Relaxed point defects in InN (P63mc)

Each is one defect in a periodic cell, named by the atoms that it adds and removes. Nearby atoms may have rearranged, and its site needn't be the most stable one. Unless it was free, the lattice is the bulk crystal's, which may come from another functional.

One N vacancy (In36N35, charge -1), loosely relaxed in r2SCAN:
71
Lattice="10.6426 0 0 5.3213 9.2168 0 0 0 11.4442" pbc="T T T"
In 3.54 2.058 0.012
In 7.108 2.054 0.011
In 14.194 8.199 0.002
In 10.662 2.141 0.087
N 3.498 2.012 2.193
N 7.15 2.007 2.192
N 5.326 5.085 2.163
N 8.864 5.111 2.165
N 12.434 5.123 2.16
N 7.084 8.162 2.164
N 10.639 8.187 2.163
N 14.195 8.164 2.165
In 10.66 4.039 2.743
In 1.685 0.986 2.867
In 5.325 1.006 2.865
In 8.972 0.983 2.874
In 3.546 4.082 2.861
In 7.102 4.072 2.864
In 5.313 7.134 2.861
In 8.877 7.163 2.864
In 12.412 7.167 2.864
N 10.642 4.069 4.938
N 1.76 1.023 5.034
N 5.317 1.025 5.032
N 8.87 1.022 5.043
N 3.55 4.087 5.032
N 7.089 4.084 5.035
N 5.315 7.159 5.036
N 8.864 7.169 5.032
N 12.41 7.172 5.035
In 3.539 2.043 5.721
In 7.094 2.04 5.73
In 10.634 2.053 5.743
In 5.319 5.114 5.723
In 8.876 5.108 5.681
In 12.405 5.111 5.68
In 7.084 8.188 5.722
In 10.637 8.197 5.724
In 14.187 8.189 5.727
N 3.54 2.039 7.9
N 7.107 2.04 7.91
N 10.647 2.067 7.901
N 5.324 5.116 7.894
N 8.871 5.122 7.859
N 12.42 5.123 7.857
N 7.092 8.207 7.897
N 10.641 8.2 7.892
N 14.196 8.21 7.903
In 1.762 1.033 8.608
In 5.324 1.026 8.591
In 8.892 1.036 8.614
In 3.545 4.094 8.573
In 7.106 4.095 8.576
In 10.648 4.116 8.578
In 5.323 7.164 8.579
In 8.87 7.167 8.564
In 12.419 7.168 8.565
N 3.542 4.097 10.746
N 10.643 4.152 10.743
N 5.317 7.162 10.747
N 8.862 7.19 10.737
N 12.418 7.193 10.735
N 1.746 1.047 10.792
N 5.324 1.04 10.769
N 8.92 1.057 10.801
N 7.099 4.097 10.75
In 5.319 5.118 11.435
In 8.854 5.151 11.437
In 12.43 5.155 11.441
In 7.082 8.195 11.437
In 10.64 8.2 11.437

In in place of one N atom (In37N35, charge +1, atomic moments summing to 2 μB), loosely relaxed in r2SCAN:
72
Lattice="10.6426 0 0 5.3213 9.2168 0 0 0 11.4442" pbc="T T T"
In 3.524 2.045 0.006
In 7.112 2.047 -0.001
In 5.318 5.134 0.019
In 8.886 5.115 0.006
In 12.395 5.111 0.012
In 7.094 8.228 0.011
In 10.644 8.198 0.004
In 14.19 8.229 0.011
In 10.683 2.014 1.764
N 3.607 2.051 2.185
N 7.06 2.056 2.177
N 5.322 5.128 2.177
N 8.855 5.147 2.182
N 12.432 5.142 2.186
N 7.127 8.154 2.188
N 10.652 8.189 2.173
N 14.177 8.17 2.186
In 5.336 1.003 2.858
In 3.556 4.102 2.856
In 7.089 4.106 2.853
In 5.326 7.17 2.856
In 8.894 7.167 2.859
In 12.416 7.167 2.857
In 2.043 0.88 3.076
In 8.633 0.9 3.056
In 10.64 4.349 3.056
N 5.323 1.011 5.022
N 3.563 4.11 5.022
N 7.082 4.111 5.018
N 5.324 7.16 5.022
N 8.887 7.182 5.024
N 12.403 7.181 5.024
N 1.815 1.007 5.207
N 8.839 1.012 5.192
N 10.644 4.135 5.195
In 7.036 2.095 5.742
In 5.321 5.129 5.747
In 8.807 5.157 5.741
In 12.48 5.158 5.741
In 7.094 8.123 5.749
In 14.194 8.128 5.739
In 3.613 2.096 5.751
In 10.648 2.05 5.771
In 10.646 8.198 5.761
N 3.611 2.083 7.89
N 7.042 2.084 7.882
N 5.326 5.121 7.916
N 8.816 5.152 7.883
N 12.48 5.151 7.884
N 7.1 8.121 7.89
N 14.196 8.12 7.881
N 10.648 8.192 7.929
N 10.648 2.045 8.044
In 8.751 0.948 8.41
In 1.9 0.951 8.424
In 10.649 4.235 8.418
In 5.328 1.021 8.639
In 3.564 4.102 8.632
In 7.088 4.103 8.627
In 5.326 7.155 8.633
In 8.877 7.167 8.64
In 12.421 7.166 8.639
In 10.627 2.059 10.543
N 1.856 0.985 10.596
N 8.768 0.977 10.58
N 10.641 4.209 10.592
N 5.318 1.035 10.794
N 3.542 4.1 10.793
N 7.098 4.103 10.79
N 5.321 7.188 10.794
N 8.863 7.174 10.795
N 12.423 7.17 10.793
